Relaxed structures from a DFT study of a C dangling bond (backed by three Si) near the interface of SiO2 on the polar faces of 4H-SiC (model 3)

They can include metastable forms and reference structures, such as a clean host or a free molecule. Learned potentials proposed many of the starting structures, and made any amorphous part.

A reaction's end (C91H9O62Si119, net moment 1 μB), relaxed in r2SCAN:
281
Lattice="11.0972 0 0 -0.4268 11.089 0 -0.2774 0.1456 26.3739" pbc="T T T"
C 4.115 4.496 0.594
C 3.261 7.486 0.584
C 0.03 0.055 0.746
C 8.021 0.788 0.67
C 5.019 1.526 0.695
C 10.117 3.008 0.744
C 7.122 3.761 0.673
C 1.147 5.216 0.728
C 6.295 6.711 0.749
C 5.501 9.644 0.674
C 1.953 2.185 0.755
C 0.324 8.179 0.777
C 8.5 8.991 0.815
C 2.406 10.41 0.837
C 9.275 5.966 0.912
Si 3.709 2.754 1.233
Si 9.761 1.261 1.278
Si 6.727 2.026 1.306
Si 0.715 3.498 1.335
Si 8.832 4.23 1.313
Si 5.84 4.982 1.297
Si 2.857 5.739 1.255
Si -0.107 6.459 1.337
Si 8.006 7.217 1.325
Si 4.999 7.943 1.296
Si 4.181 10.884 1.277
Si 2.019 8.659 1.369
Si 10.22 9.448 1.401
Si 7.162 10.187 1.37
Si 1.617 0.545 1.619
C 9.72 1.274 3.202
C 6.718 2.022 3.196
C 3.716 2.764 3.162
C 0.739 3.5 3.227
C 8.843 4.236 3.219
C 5.85 4.982 3.188
C 2.876 5.731 3.17
C -0.104 6.461 3.24
C 8.002 7.223 3.226
C 4.999 7.943 3.194
C 7.155 10.166 3.241
C 4.16 10.89 3.195
C 2.03 8.667 3.257
C 10.168 9.427 3.279
C 1.606 0.544 3.408
Si 6.291 0.3 3.848
Si 8.43 2.507 3.837
Si 5.429 3.258 3.817
Si 2.451 4.003 3.825
Si 7.567 5.479 3.832
Si 4.575 6.217 3.827
Si 6.71 8.437 3.848
Si 3.336 1.05 3.883
Si 0.303 1.794 3.905
Si 10.556 4.738 3.854
Si 1.604 6.945 3.865
Si 9.717 7.696 3.87
Si 3.733 9.171 3.858
Si 0.759 9.887 3.943
Si 8.871 10.652 3.873
C 6.294 0.297 5.742
C 8.43 2.513 5.736
C 5.436 3.259 5.718
C 2.456 4.003 5.731
C 7.57 5.478 5.731
C 4.58 6.219 5.726
C 6.713 8.43 5.742
C 3.323 1.048 5.77
C 0.314 1.79 5.785
C 10.566 4.742 5.751
C 1.605 6.952 5.761
C 9.713 7.696 5.765
C 3.733 9.175 5.755
C 0.754 9.903 5.817
C 8.862 10.648 5.765
Si 5.859 4.987 6.349
Si 1.605 0.555 6.406
Si 9.707 1.286 6.386
Si 6.716 2.025 6.352
Si 3.735 2.776 6.369
Si 0.751 3.517 6.385
Si 8.857 4.246 6.356
Si 2.881 5.723 6.375
Si -0.102 6.467 6.388
Si 8.001 7.203 6.368
Si 5.007 7.938 6.372
Si 2.034 8.671 6.41
Si 10.137 9.416 6.413
Si 7.149 10.151 6.373
Si 4.165 10.896 6.385
C 6.715 2.022 8.235
C 8.866 4.252 8.24
C 5.858 4.989 8.237
C 1.6 0.557 8.3
C 9.711 1.283 8.261
C 3.729 2.776 8.253
C 0.756 3.517 8.275
C 2.878 5.727 8.268
C -0.095 6.478 8.28
C 8.008 7.206 8.253
C 5.004 7.936 8.262
C 2.03 8.677 8.301
C 10.14 9.422 8.304
C 7.151 10.143 8.261
C 4.157 10.895 8.267
Si 7.151 3.757 8.84
Si 10.984 0.06 8.934
Si 8.003 0.785 8.867
Si 4.998 1.54 8.876
Si 2.035 2.286 8.922
Si 10.141 3.007 8.879
Si 4.148 4.493 8.892
Si 1.176 5.243 8.917
Si 9.294 5.983 8.885
Si 6.303 6.715 8.873
Si 3.302 7.441 8.927
Si 0.324 8.199 8.949
Si 8.438 8.918 8.924
Si 5.439 9.66 8.889
Si 2.452 10.405 8.921
C 7.997 0.775 10.739
C 7.156 3.76 10.704
C 10.977 0.07 10.846
C 4.989 1.54 10.761
C 2.039 2.294 10.832
C 10.143 2.998 10.759
C 4.141 4.495 10.787
C 1.171 5.247 10.818
C 9.312 5.989 10.772
C 6.312 6.72 10.753
C 3.294 7.438 10.839
C 8.45 8.91 10.839
C 5.437 9.655 10.775
C 2.449 10.411 10.817
C 0.331 8.215 10.871
Si 6.716 2.028 11.29
Si 8.875 4.252 11.319
Si 5.869 4.991 11.316
Si 1.6 0.565 11.447
Si 9.661 1.298 11.432
Si 0.734 3.522 11.419
Si 8.018 7.165 11.445
Si 5.018 7.925 11.4
Si 7.149 10.144 11.394
Si 4.165 10.897 11.398
Si 3.755 2.786 11.474
Si 2.868 5.708 11.484
Si -0.091 6.485 11.471
Si 2.044 8.703 11.501
Si 10.144 9.443 11.522
C 6.711 2.009 13.1
C 8.902 4.265 13.142
C 5.853 4.997 13.133
C 1.601 0.6 13.33
C 0.705 3.529 13.301
C 5.024 7.893 13.275
C 7.135 10.121 13.268
C 4.185 10.895 13.282
C 9.608 1.309 13.358
C 2.864 5.687 13.447
C -0.065 6.499 13.392
C 8.023 7.121 13.374
C 2.077 8.732 13.439
C 3.787 2.793 13.456
C 10.151 9.471 13.486
Si 6.319 0.345 13.779
Si 3.356 1.037 13.925
Si 0.234 1.806 13.851
Si 8.28 2.664 13.868
Si 5.644 3.311 13.9
Si 10.511 4.772 13.896
Si 7.533 5.276 13.893
Si 4.631 6.151 13.878
Si 6.736 8.365 13.856
Si 1.649 7.006 14.047
Si 9.712 7.694 14.026
Si 3.85 9.174 13.973
Si 8.774 10.671 14.004
Si 2.383 3.925 14.054
Si 0.803 10.005 14.078
C 7.16 3.738 15.119
O 6.441 0.566 15.395
O 3.417 0.866 15.549
O 0.081 1.878 15.465
O 10.213 4.85 15.527
O 4.864 5.955 15.49
H 9.7 7.663 15.509
O 6.698 8.272 15.483
O 4.22 9.163 15.607
O 8.455 10.686 15.639
O 2.039 3.649 15.688
O 1.779 7.199 15.685
O 1.013 10.257 15.725
H 7.168 3.732 16.205
Si 1 2.66 16.535
Si 5.543 8.769 16.506
Si 7.108 11.118 16.457
Si 2.397 0.184 16.603
Si 10.512 4.907 17.114
Si 4.726 6.065 17.089
Si 1.88 6.757 17.24
O 1.694 1.458 17.349
O 6.296 9.973 17.292
O 7.92 1.224 17.453
O -0.016 3.443 17.524
O 0.605 5.875 17.524
O 3.192 5.867 17.501
O 5.201 7.56 17.523
O 5.557 4.905 17.824
O 2.741 10.55 17.81
O 9.322 5.546 18.016
O 1.857 7.865 18.419
Si 7.639 1.685 18.954
O 7.101 3.208 19.01
Si 5.787 4.127 19.22
Si 9.634 6.33 19.433
O 10.527 7.702 19.409
Si 2.626 10.552 19.424
O 4.531 3.185 19.619
O 6.556 0.712 19.683
Si 0.939 8.239 19.716
O 9.038 1.59 19.764
O 3.891 9.647 19.904
O 1.209 9.845 19.851
O 8.193 6.74 20.017
O 3.11 0.962 20.053
O 10.425 5.236 20.339
O 6.046 5.219 20.382
O 5.889 7.868 20.555
Si 3.898 2.2 20.75
Si 6.812 6.572 20.829
Si 4.809 8.966 21.05
O 1.375 7.618 21.161
Si 6.319 0.629 21.298
Si 9.097 1.703 21.37
O 5.062 1.561 21.68
O 2.979 3.084 21.733
O 9.481 3.208 21.767
Si 10.395 4.536 21.79
O 5.634 10.185 21.752
O 10.139 0.653 22.008
O 7.64 1.281 21.971
O 2.889 5.743 22.082
O 3.809 8.209 22.059
O 0.766 4.218 22.343
Si 2.495 7.305 22.292
O 7.176 6.412 22.405
Si 2.356 4.299 22.584
O 9.69 5.566 22.8
O 8.761 9.602 23.257
Si 9.498 11.039 23.441
Si 8.311 5.997 23.48
O 2.02 7.599 23.852
H 10.168 3.02 24.133
O -0.133 11.018 24.119
O 2.72 4.207 24.18
H -0.209 3.078 24.299
O 8.691 7.263 24.396
Si 8.071 8.727 24.436
O 9.005 0.797 24.453
O 7.811 4.885 24.51
O 6.46 8.616 24.52
O 5.295 4.154 24.599
O 7.139 2.423 24.665
O 3.96 9.113 24.689
O 5.942 11.103 24.665
O 4.083 6.416 24.761
Si 3.164 7.735 25.05
Si 3.924 4.83 25.098
Si 7.581 0.981 25.19
Si 6.768 3.876 25.194
Si 5.387 9.669 25.191
Si 0.818 0.388 25.565
O 1.376 1.959 25.708
O 8.525 9.468 25.794
O 1.739 10.539 25.786
H 4.75 1.655 25.969
H 9.866 3.177 26.025
H 0.821 5.347 26.003
H 6.032 6.856 26.028
H 0.05 8.346 26.053

A reaction's end (C91H9O62Si119, net moment 1 μB), relaxed in r2SCAN:
281
Lattice="11.0972 0 0 -0.4268 11.089 0 -0.2774 0.1456 26.3739" pbc="T T T"
C 4.124 4.505 0.601
C 3.274 7.494 0.584
C 0.039 0.061 0.743
C 8.034 0.797 0.666
C 5.03 1.534 0.694
C 1.96 2.192 0.749
C 10.131 3.021 0.724
C 7.137 3.774 0.671
C 5.51 9.655 0.673
C 1.157 5.227 0.756
C 9.3 5.976 0.787
C 6.313 6.718 0.754
C 0.334 8.18 0.789
C 8.512 8.991 0.816
C 2.416 10.418 0.837
Si 3.717 2.761 1.23
Si 9.774 1.272 1.27
Si 6.739 2.036 1.304
Si 0.727 3.504 1.336
Si 8.851 4.251 1.316
Si 5.851 4.99 1.299
Si 2.868 5.748 1.264
Si 8.031 7.212 1.338
Si 5.013 7.95 1.296
Si 4.19 10.893 1.278
Si -0.103 6.464 1.368
Si 2.03 8.666 1.37
Si 10.23 9.454 1.403
Si 7.176 10.193 1.364
Si 1.626 0.552 1.616
C 9.731 1.283 3.196
C 6.729 2.029 3.194
C 3.723 2.769 3.161
C 0.748 3.505 3.229
C 8.856 4.244 3.212
C 5.86 4.988 3.19
C 2.887 5.738 3.177
C 8.018 7.224 3.225
C 5.011 7.949 3.194
C 7.167 10.171 3.236
C 4.17 10.896 3.195
C -0.097 6.467 3.252
C 2.041 8.673 3.258
C 10.178 9.433 3.28
C 1.615 0.55 3.406
Si 6.302 0.306 3.845
Si 8.441 2.517 3.833
Si 5.438 3.263 3.816
Si 2.46 4.008 3.826
Si 7.578 5.482 3.834
Si 4.586 6.223 3.829
Si 6.725 8.439 3.845
Si 3.345 1.055 3.882
Si 0.312 1.799 3.905
Si 10.566 4.743 3.859
Si 1.612 6.951 3.87
Si 9.727 7.704 3.878
Si 3.744 9.176 3.858
Si 0.769 9.893 3.943
Si 8.881 10.66 3.87
C 6.303 0.301 5.739
C 8.439 2.518 5.734
C 5.444 3.263 5.717
C 2.464 4.007 5.731
C 7.58 5.482 5.732
C 4.589 6.223 5.728
C 6.723 8.434 5.74
C 3.331 1.052 5.77
C 0.322 1.794 5.785
C 10.574 4.746 5.754
C 1.613 6.957 5.763
C 9.721 7.702 5.769
C 3.742 9.18 5.755
C 0.763 9.907 5.817
C 8.871 10.654 5.763
Si 6.726 2.029 6.35
Si 5.868 4.99 6.349
Si 1.613 0.559 6.405
Si 9.715 1.291 6.384
Si 3.743 2.78 6.369
Si 0.759 3.52 6.386
Si 8.865 4.25 6.357
Si 2.89 5.727 6.376
Si -0.094 6.471 6.39
Si 8.009 7.207 6.369
Si 5.016 7.943 6.372
Si 2.043 8.676 6.411
Si 10.145 9.422 6.413
Si 7.158 10.155 6.371
Si 4.174 10.9 6.383
C 6.723 2.025 8.234
C 8.873 4.254 8.24
C 5.865 4.991 8.237
C 1.607 0.56 8.3
C 9.718 1.286 8.261
C 3.736 2.779 8.252
C 0.763 3.52 8.276
C 2.885 5.73 8.268
C -0.089 6.481 8.281
C 8.015 7.209 8.254
C 5.012 7.939 8.262
C 2.037 8.681 8.301
C 10.146 9.426 8.305
C 7.159 10.146 8.26
C 4.165 10.898 8.266
Si 7.157 3.759 8.839
Si 10.991 0.064 8.934
Si 8.01 0.788 8.866
Si 5.005 1.543 8.875
Si 2.042 2.289 8.922
Si 10.148 3.01 8.879
Si 4.155 4.495 8.891
Si 1.182 5.245 8.916
Si 9.301 5.985 8.885
Si 6.31 6.718 8.872
Si 3.308 7.445 8.926
Si 0.331 8.202 8.949
Si 8.444 8.922 8.924
Si 5.447 9.663 8.888
Si 2.459 10.408 8.921
C 8.002 0.776 10.74
C 7.161 3.761 10.704
C -0.114 0.072 10.846
C 4.995 1.542 10.76
C 2.045 2.296 10.832
C 10.148 3 10.759
C 4.146 4.497 10.786
C 1.176 5.249 10.817
C 9.317 5.99 10.771
C 6.317 6.721 10.752
C 3.299 7.44 10.837
C 8.455 8.912 10.839
C 5.443 9.657 10.774
C 2.455 10.413 10.816
C 0.336 8.217 10.871
Si 6.722 2.028 11.291
Si 8.879 4.253 11.317
Si 5.874 4.992 11.315
Si 1.606 0.567 11.446
Si 9.666 1.3 11.433
Si 0.739 3.523 11.418
Si 8.023 7.166 11.444
Si 5.023 7.926 11.398
Si 7.154 10.145 11.395
Si 4.171 10.898 11.397
Si 3.761 2.787 11.473
Si 2.872 5.71 11.481
Si -0.087 6.486 11.47
Si 2.049 8.705 11.499
Si 10.149 9.445 11.522
C 6.716 2.008 13.101
C 8.905 4.265 13.139
C 5.856 4.998 13.132
C 1.606 0.6 13.33
C 0.709 3.529 13.299
C 5.028 7.893 13.273
C 7.139 10.121 13.27
C 4.189 10.894 13.281
C 9.613 1.31 13.36
C 2.865 5.688 13.442
C -0.063 6.498 13.391
C 8.027 7.122 13.372
C 2.08 8.733 13.436
C 3.792 2.793 13.455
C 10.154 9.472 13.488
Si 6.322 0.344 13.78
Si 3.361 1.036 13.925
Si 0.239 1.806 13.851
Si 8.284 2.665 13.868
Si 5.648 3.312 13.899
Si 10.513 4.77 13.893
Si 7.536 5.277 13.891
Si 4.632 6.151 13.871
Si 6.74 8.364 13.854
Si 2.388 3.927 14.05
Si 1.65 7.007 14.042
Si 9.715 7.694 14.026
Si 3.854 9.173 13.972
Si 8.777 10.673 14.008
Si 0.807 10.005 14.077
C 7.164 3.74 15.118
O 6.438 0.563 15.397
O 3.423 0.859 15.549
O 0.091 1.877 15.464
O 10.207 4.837 15.524
O 4.851 5.951 15.483
H 9.702 7.66 15.509
O 6.701 8.264 15.481
O 4.221 9.155 15.606
O 8.453 10.692 15.644
O 2.049 3.65 15.685
O 1.775 7.207 15.68
O 1.015 10.255 15.724
H 7.17 3.734 16.204
Si 1.012 2.66 16.531
Si 5.544 8.755 16.505
Si 7.102 11.113 16.462
Si 2.401 0.18 16.603
Si 10.508 4.893 17.11
Si 4.707 6.053 17.08
Si 1.863 6.764 17.235
O 1.705 1.459 17.348
O 6.294 9.961 17.292
O 7.897 1.216 17.469
O 0 3.441 17.523
O 0.583 5.887 17.508
O 3.172 5.872 17.498
O 5.203 7.54 17.517
O 5.511 4.865 17.8
O 2.732 10.544 17.818
O 9.315 5.504 18.026
O 1.833 7.864 18.419
Si 7.599 1.676 18.968
O 7.042 3.191 19.026
Si 5.725 4.112 19.212
Si 9.633 6.273 19.449
O 10.513 7.654 19.432
Si 2.587 10.541 19.431
O 4.468 3.182 19.635
O 6.524 0.692 19.696
Si 0.916 8.228 19.719
O 8.997 1.604 19.782
O 1.161 9.84 19.837
O 3.839 9.626 19.923
O 8.188 6.672 20.034
O 3.07 0.946 20.072
O 5.973 5.235 20.344
O 10.441 5.167 20.337
O 5.898 7.894 20.498
Si 3.848 2.19 20.77
Si 6.771 6.567 20.792
Si 4.79 8.945 21.04
O 1.372 7.633 21.167
Si 6.28 0.613 21.311
Si 9.059 1.689 21.389
O 5.029 1.56 21.686
O 2.913 3.057 21.758
O 9.425 3.186 21.825
Si 10.357 4.498 21.805
O 5.584 10.171 21.763
O 10.133 0.658 22.002
O 7.609 1.241 21.989
O 3.836 8.124 22.044
O 2.798 5.704 22.096
Si 2.482 7.284 22.294
O 7.076 6.405 22.379
O 0.688 4.162 22.456
Si 2.293 4.263 22.631
O 9.609 5.581 22.723
O 8.744 9.642 23.256
Si 8.239 6.006 23.419
Si 9.506 11.062 23.445
O 2.029 7.622 23.851
O -0.121 11.026 24.113
O 2.708 4.195 24.212
O 8.662 7.281 24.3
Si 8.062 8.746 24.42
O 9.035 0.84 24.463
O 7.778 4.911 24.485
H 0.074 6.189 24.54
O 6.455 8.626 24.524
O 5.283 4.145 24.605
O 7.142 2.437 24.661
O 3.965 9.125 24.684
O 5.966 11.112 24.662
O 4.079 6.416 24.755
Si 3.174 7.745 25.049
Si 3.919 4.833 25.108
Si 7.598 1 25.188
Si 6.762 3.886 25.192
Si 5.39 9.685 25.192
Si 0.826 0.399 25.562
O 1.366 1.974 25.701
O 8.55 9.439 25.789
O 1.75 10.555 25.785
H 4.759 1.662 25.969
H 9.89 3.193 26
H 0.815 5.376 26.028
H 6.054 6.862 26.033
H 9.066 6.134 26.072
H 0.054 8.332 26.065

A reaction's end (C91H9O62Si119, net moment 1 μB), relaxed in r2SCAN:
281
Lattice="11.0972 0 0 -0.4268 11.089 0 -0.2774 0.1456 26.3739" pbc="T T T"
C 4.122 4.499 0.599
C 3.273 7.487 0.582
C 0.038 0.054 0.74
C 8.032 0.791 0.663
C 5.029 1.528 0.691
C 1.959 2.185 0.746
C 10.13 3.014 0.722
C 7.135 3.767 0.668
C 5.509 9.648 0.67
C 1.157 5.219 0.753
C 9.299 5.969 0.784
C 6.312 6.711 0.751
C 0.333 8.174 0.786
C 8.51 8.984 0.812
C 2.415 10.412 0.834
Si 3.715 2.754 1.228
Si 9.772 1.265 1.267
Si 6.737 2.029 1.301
Si 0.726 3.497 1.333
Si 8.849 4.244 1.313
Si 5.849 4.984 1.297
Si 2.867 5.741 1.262
Si 8.03 7.205 1.335
Si 5.012 7.943 1.293
Si 4.189 10.887 1.275
Si -0.104 6.457 1.363
Si 2.029 8.659 1.367
Si 10.229 9.447 1.399
Si 7.175 10.186 1.361
Si 1.624 0.545 1.613
C 9.729 1.277 3.193
C 6.727 2.023 3.191
C 3.722 2.762 3.158
C 0.747 3.498 3.226
C 8.855 4.237 3.208
C 5.859 4.981 3.188
C 2.886 5.732 3.174
C -0.098 6.46 3.247
C 8.016 7.217 3.222
C 5.01 7.942 3.191
C 7.166 10.164 3.233
C 4.169 10.889 3.192
C 2.039 8.666 3.255
C 10.177 9.426 3.277
C 1.614 0.543 3.404
Si 6.301 0.299 3.842
Si 8.439 2.51 3.83
Si 5.437 3.256 3.813
Si 2.459 4.002 3.823
Si 7.576 5.476 3.831
Si 4.584 6.216 3.826
Si 6.723 8.433 3.842
Si 3.344 1.049 3.879
Si 0.311 1.793 3.902
Si 10.565 4.736 3.856
Si 1.61 6.944 3.867
Si 9.726 7.697 3.874
Si 3.743 9.169 3.855
Si 0.767 9.886 3.94
Si 8.879 10.653 3.867
C 6.301 0.294 5.737
C 8.437 2.512 5.731
C 5.443 3.256 5.715
C 2.463 4 5.729
C 7.578 5.476 5.729
C 4.588 6.217 5.725
C 6.722 8.428 5.737
C 3.33 1.045 5.767
C 0.321 1.787 5.782
C 10.572 4.739 5.751
C 1.612 6.951 5.761
C 9.72 7.695 5.766
C 3.74 9.173 5.752
C 0.761 9.901 5.814
C 8.869 10.647 5.76
Si 6.724 2.022 6.347
Si 5.867 4.984 6.346
Si 1.611 0.553 6.403
Si 9.713 1.284 6.382
Si 3.742 2.774 6.366
Si 0.758 3.514 6.383
Si 8.864 4.243 6.355
Si 2.888 5.721 6.373
Si -0.095 6.465 6.387
Si 8.008 7.2 6.366
Si 5.015 7.936 6.369
Si 2.042 8.669 6.408
Si 10.144 9.415 6.41
Si 7.157 10.148 6.368
Si 4.172 10.894 6.38
C 6.721 2.018 8.231
C 3.734 2.772 8.249
C 8.872 4.248 8.238
C 5.863 4.985 8.234
C 1.606 0.554 8.297
C 9.716 1.28 8.258
C 0.762 3.513 8.273
C 2.884 5.724 8.265
C -0.09 6.475 8.278
C 8.014 7.202 8.251
C 5.011 7.933 8.259
C 2.036 8.674 8.298
C 10.145 9.419 8.302
C 7.157 10.14 8.257
C 4.163 10.891 8.264
Si 7.156 3.753 8.837
Si 10.989 0.057 8.931
Si 8.008 0.782 8.864
Si 5.004 1.536 8.873
Si 2.041 2.283 8.919
Si 10.147 3.003 8.876
Si 4.153 4.489 8.888
Si 1.181 5.239 8.914
Si 9.299 5.979 8.882
Si 6.308 6.712 8.87
Si 3.307 7.438 8.923
Si 0.33 8.196 8.946
Si 8.443 8.915 8.921
Si 5.445 9.657 8.886
Si 2.458 10.402 8.918
C 8.001 0.77 10.737
C 7.16 3.755 10.701
C 6.316 6.715 10.749
C 10.982 0.065 10.844
C 4.993 1.535 10.758
C 2.043 2.289 10.829
C 10.147 2.993 10.756
C 4.145 4.49 10.783
C 1.175 5.243 10.815
C 9.316 5.984 10.769
C 3.297 7.434 10.834
C 8.454 8.906 10.836
C 5.441 9.65 10.771
C 2.453 10.407 10.813
C 0.335 8.211 10.868
Si 6.72 2.022 11.288
Si 8.878 4.247 11.314
Si 5.873 4.986 11.312
Si 1.605 0.56 11.443
Si 9.665 1.293 11.43
Si 0.738 3.517 11.416
Si 8.022 7.16 11.441
Si 5.022 7.92 11.395
Si 7.153 10.139 11.392
Si 4.169 10.892 11.395
Si 3.759 2.78 11.471
Si 2.87 5.703 11.478
Si -0.088 6.48 11.467
Si 2.048 8.698 11.496
Si 10.147 9.439 11.52
C 6.714 2.002 13.099
C 8.903 4.259 13.137
C 5.855 4.991 13.129
C 1.605 0.594 13.327
C 0.707 3.523 13.297
C 5.026 7.887 13.27
C 7.138 10.115 13.268
C 4.188 10.888 13.279
C 9.611 1.304 13.357
C 2.864 5.682 13.44
C -0.064 6.492 13.389
C 8.026 7.115 13.37
C 2.079 8.727 13.433
C 3.79 2.787 13.453
C 10.153 9.465 13.485
Si 6.32 0.338 13.777
Si 0.238 1.8 13.848
Si 3.359 1.03 13.922
Si 8.282 2.659 13.866
Si 5.646 3.305 13.897
Si 10.511 4.764 13.891
Si 7.535 5.27 13.888
Si 4.631 6.144 13.868
Si 6.738 8.357 13.852
Si 2.386 3.92 14.047
Si 1.649 7.001 14.04
Si 9.714 7.688 14.023
Si 3.852 9.166 13.97
Si 8.775 10.666 14.006
Si 0.805 9.998 14.074
C 7.163 3.733 15.116
O 6.436 0.556 15.394
O 3.421 0.852 15.547
O 0.089 1.871 15.461
O 10.206 4.831 15.522
O 4.849 5.945 15.481
H 9.701 7.655 15.507
O 6.7 8.257 15.478
O 4.22 9.148 15.604
O 8.451 10.685 15.641
O 2.047 3.644 15.683
O 1.773 7.2 15.678
O 1.013 10.249 15.722
H 7.169 3.727 16.201
Si 1.01 2.653 16.529
Si 5.543 8.748 16.502
Si 7.1 11.107 16.459
Si 2.399 0.174 16.6
Si 10.507 4.887 17.107
Si 4.705 6.046 17.078
Si 1.862 6.757 17.233
O 1.703 1.452 17.346
O 6.293 9.954 17.289
O 7.895 1.21 17.465
O -0.002 3.434 17.521
O 0.582 5.879 17.506
O 3.171 5.867 17.496
O 5.203 7.534 17.515
O 5.51 4.859 17.798
O 2.729 10.538 17.815
O 9.313 5.498 18.023
O 1.831 7.858 18.417
Si 7.597 1.669 18.964
O 7.041 3.184 19.023
Si 5.724 4.105 19.209
Si 9.63 6.268 19.445
O 10.511 7.649 19.429
Si 2.585 10.536 19.428
O 4.467 3.175 19.633
O 6.522 0.685 19.692
Si 0.914 8.223 19.716
O 8.996 1.595 19.778
O 1.159 9.834 19.835
O 3.837 9.621 19.92
O 8.185 6.668 20.029
O 3.068 0.941 20.069
O 5.973 5.228 20.342
O 10.438 5.163 20.336
O 5.894 7.886 20.493
Si 3.846 2.184 20.767
Si 6.769 6.561 20.788
Si 4.787 8.938 21.036
O 1.369 7.626 21.165
Si 6.278 0.606 21.307
Si 9.057 1.682 21.385
O 5.028 1.552 21.683
O 2.913 3.051 21.756
O 9.423 3.179 21.819
Si 10.354 4.492 21.803
O 5.583 10.164 21.759
O 10.132 0.651 21.999
O 7.608 1.234 21.985
O 3.833 8.119 22.04
O 2.796 5.698 22.094
Si 2.48 7.278 22.291
O 7.075 6.401 22.375
O 0.686 4.154 22.451
Si 2.291 4.256 22.628
O 9.607 5.57 22.724
O 8.742 9.636 23.253
Si 8.237 6.001 23.416
Si 9.505 11.056 23.442
O 2.028 7.616 23.848
O -0.122 11.019 24.11
O 2.704 4.189 24.209
O 8.663 7.276 24.296
Si 8.061 8.741 24.418
O 9.035 0.834 24.46
O 7.77 4.91 24.485
H 0.079 6.184 24.535
O 6.455 8.62 24.522
O 5.279 4.134 24.603
O 7.144 2.432 24.657
O 3.965 9.118 24.681
O 5.964 11.106 24.66
O 4.077 6.408 24.752
Si 3.173 7.738 25.046
Si 3.916 4.825 25.105
Si 7.597 0.995 25.184
Si 6.759 3.879 25.189
Si 5.389 9.679 25.189
Si 0.824 0.392 25.559
O 1.364 1.967 25.698
O 8.55 9.434 25.787
O 1.748 10.547 25.782
H 4.758 1.656 25.966
H 9.89 3.185 25.997
H 0.818 5.364 26.024
H 6.054 6.855 26.03
H 9.061 6.128 26.068
H 0.055 8.328 26.061
